Relaxed structures from a DFT study of Y on La's site in La2O3 (P-3m1)

They can include metastable forms and reference structures, such as a clean host or a free molecule. Learned potentials proposed many of the starting structures, and made any amorphous part.

A periodic cell (La47O72Y, charge +1, net moment 1 μB), relaxed in HSEsol:
120
Lattice="0 13.5016 0 11.6927 -6.7508 0 0 -6.7508 -12.0849" pbc="T T T"
O 5.838 -7.863 -11.186
O 9.752 -7.88 -11.202
O 0.028 -4.522 -11.208
O 7.774 -4.512 -11.188
O 11.681 -4.489 -11.202
O 1.942 -1.134 -11.159
O 5.872 -1.104 -11.208
O 9.762 -1.122 -11.182
O 3.9 2.256 -11.201
O 7.798 2.26 -11.208
O 1.949 5.684 -11.192
O 3.683 -4.51 -10.934
La 11.665 -9.012 -10.579
Y 1.806 -5.689 -10.644
La 9.732 -5.621 -10.552
La 1.937 1.144 -10.552
La 5.856 1.146 -10.557
La 9.746 1.134 -10.556
La 0.021 4.513 -10.55
La 7.786 -8.992 -10.548
La 5.83 -5.631 -10.485
La 7.806 -2.255 -10.544
La 3.938 -2.176 -10.532
La 3.883 4.52 -10.545
O 2.115 -3.672 -9.277
O 9.762 -10.144 -9.093
O 7.783 -6.742 -9.086
O 5.875 -3.372 -9.077
O 0.007 0.019 -9.056
O 3.893 -0.01 -9.068
O 1.949 3.395 -9.084
O 5.858 3.371 -9.052
O 0.133 6.853 -9.135
O 3.92 -6.812 -8.989
O 9.733 -3.371 -9.041
O 7.802 -0.008 -9.047
La 9.784 -7.889 -7.597
La 3.924 -4.567 -7.596
La 7.809 -4.508 -7.567
La 11.679 -4.47 -7.582
La 5.839 -1.134 -7.573
La 9.701 -1.147 -7.564
La 1.97 -1.029 -7.565
La 7.792 2.244 -7.581
La 11.678 2.171 -7.58
La 3.915 2.273 -7.58
La 1.978 5.647 -7.59
La 5.86 5.606 -7.567
O 0.086 -2.298 -7.033
O 3.86 -2.282 -6.982
O 5.874 -5.642 -6.918
O 9.755 -5.637 -6.927
O 7.783 -2.257 -6.903
O 11.68 -2.212 -6.945
O 5.844 1.121 -6.932
O 9.752 1.107 -6.932
O 1.947 1.157 -6.929
O 3.908 4.496 -6.909
O 7.833 4.496 -6.934
O 1.957 7.884 -6.889
O 9.799 -7.895 -5.196
O 3.918 -4.521 -5.155
O 11.689 -4.474 -5.162
O 1.958 -1.097 -5.185
O 5.816 -1.132 -5.169
O 7.796 2.247 -5.166
O 11.68 2.235 -5.171
O 3.895 2.254 -5.168
O 1.951 5.62 -5.151
O 7.807 -4.505 -5.143
O 9.714 -1.121 -5.143
O 5.869 5.61 -5.146
La 5.863 -5.64 -4.5
La 9.758 -5.638 -4.513
La 0.034 -2.273 -4.532
La 3.888 -2.28 -4.53
La 7.766 -2.258 -4.489
La 11.68 -2.224 -4.517
La 1.946 1.147 -4.507
La 5.837 1.13 -4.511
La 9.736 1.133 -4.493
La 3.907 4.502 -4.505
La 7.835 4.499 -4.516
La 1.954 7.87 -4.498
O 1.945 10.14 -3.059
O 5.837 -3.359 -3.024
O 9.74 -3.366 -2.997
O 0.02 0.015 -3.016
O 7.726 0.029 -2.982
O 11.683 -0.009 -3.015
O 3.876 0.055 -2.983
O 5.823 3.345 -2.991
O 1.974 3.353 -2.977
O 9.762 3.383 -3.035
O 3.897 6.718 -2.998
O 7.83 6.726 -3.033
La 7.803 -4.486 -1.537
La 11.686 -4.5 -1.541
La 1.949 -1.108 -1.537
La 5.825 -1.095 -1.512
La 9.734 -1.122 -1.539
La 7.746 2.242 -1.509
La 3.84 2.256 -1.531
La 11.677 2.253 -1.531
La 1.957 5.624 -1.517
La 5.857 5.62 -1.538
La 9.752 5.622 -1.529
La 3.904 9.006 -1.53
O 9.744 -5.624 -0.877
O 3.886 -2.245 -0.878
O 7.779 -2.234 -0.878
O 11.688 -2.246 -0.868
O 9.724 1.131 -0.884
O 7.805 4.493 -0.877
O 1.944 7.874 -0.881
O 5.853 7.879 -0.898
O 0.016 11.253 -0.873
O 1.934 1.127 -0.817
O 5.751 1.174 -0.775
O 3.911 4.481 -0.823

A periodic cell (La47O72Y), relaxed in HSEsol:
120
Lattice="0 13.5016 0 11.6927 -6.7508 0 0 -6.7508 -12.0849" pbc="T T T"
O 5.835 -7.869 -11.181
O 9.753 -7.882 -11.198
O 0.082 -4.547 -11.188
O 3.816 -4.547 -11.188
O 7.785 -4.505 -11.196
O 1.949 -1.137 -11.186
O 5.837 -1.132 -11.198
O 9.755 -1.119 -11.181
O 7.805 2.245 -11.196
O 0.002 2.261 -11.2
O 3.896 2.261 -11.2
O 1.949 5.719 -11.191
Y 1.949 -5.627 -10.634
La 9.743 -5.626 -10.551
La 5.847 1.124 -10.551
La 7.795 -9.001 -10.545
La 5.812 -5.615 -10.547
La 0.007 -2.284 -10.548
La 3.891 -2.284 -10.548
La 7.795 -2.251 -10.545
La 1.949 1.125 -10.55
La 9.778 1.136 -10.547
La 0.026 4.525 -10.548
La 3.872 4.525 -10.548
O 9.763 -10.137 -9.094
O 7.799 -6.756 -9.055
O 3.801 -6.696 -9.078
O 1.949 -3.481 -9.075
O 5.827 -3.386 -9.094
O 9.738 -3.377 -9.056
O 0.002 0.005 -9.058
O 3.895 0.005 -9.058
O 7.791 -0.005 -9.055
O 1.949 3.397 -9.096
O 5.853 3.374 -9.056
O 0.096 6.805 -9.078
La 9.757 -7.874 -7.582
La 3.864 -4.521 -7.602
La 7.788 -4.51 -7.583
La 11.685 -4.489 -7.586
La 1.949 -1.11 -7.583
La 5.833 -1.124 -7.582
La 9.727 -1.134 -7.58
La 7.802 2.24 -7.583
La 3.906 2.261 -7.586
La 5.864 5.617 -7.58
La 1.949 5.663 -7.601
La 0.034 8.98 -7.602
O 5.837 -5.635 -6.94
O 9.742 -5.624 -6.926
O 0.013 -2.255 -6.94
O 3.885 -2.255 -6.94
O 7.784 -2.255 -6.931
O 11.687 -2.237 -6.941
O 1.949 1.136 -6.938
O 5.848 1.127 -6.926
O 9.753 1.115 -6.94
O 3.903 4.514 -6.941
O 7.806 4.496 -6.931
O 1.949 7.874 -6.862
O 9.754 -7.874 -5.164
O 7.788 -4.505 -5.165
O 11.69 -4.494 -5.169
O 1.949 -1.116 -5.172
O 5.836 -1.123 -5.164
O 9.732 -1.128 -5.168
O 7.802 2.246 -5.165
O 3.901 2.257 -5.169
O 5.858 5.623 -5.168
O 3.901 -4.502 -5.149
O 11.69 2.249 -5.149
O 1.949 5.618 -5.148
La 5.841 -5.628 -4.516
La 9.742 -5.622 -4.51
La 0.007 -2.257 -4.517
La 3.891 -2.257 -4.517
La 7.785 -2.253 -4.507
La 11.689 -2.244 -4.518
La 1.949 1.133 -4.522
La 5.848 1.129 -4.51
La 9.75 1.122 -4.516
La 3.901 4.506 -4.518
La 7.805 4.498 -4.507
La 1.949 7.872 -4.489
O 5.843 -3.366 -3.012
O 9.729 -3.373 -3.022
O 0.013 0.014 -3.009
O 3.884 0.014 -3.009
O 7.78 -0.002 -3.013
O 11.681 -0.018 -3.014
O 1.949 3.357 -3.007
O 5.861 3.378 -3.022
O 9.747 3.385 -3.012
O 3.909 6.733 -3.014
O 7.811 6.749 -3.013
O 1.949 10.134 -3.021
La 7.801 -4.501 -1.527
La 1.949 -1.104 -1.532
La 5.843 -1.122 -1.525
La 9.746 -1.129 -1.529
La 0.019 2.239 -1.53
La 3.879 2.239 -1.53
La 7.79 2.25 -1.527
La 11.69 2.257 -1.528
La 1.949 5.615 -1.526
La 5.844 5.621 -1.529
La 9.747 5.629 -1.525
La 3.9 9.008 -1.528
O 9.757 -5.619 -0.867
O 3.886 -2.243 -0.868
O 7.788 -2.248 -0.87
O 5.834 1.132 -0.867
O 9.743 1.125 -0.879
O 0 4.485 -0.868
O 3.897 4.485 -0.868
O 7.802 4.503 -0.87
O 1.949 7.869 -0.885
O 5.847 7.876 -0.879
O 0.011 11.259 -0.868
O 1.949 1.125 -0.843
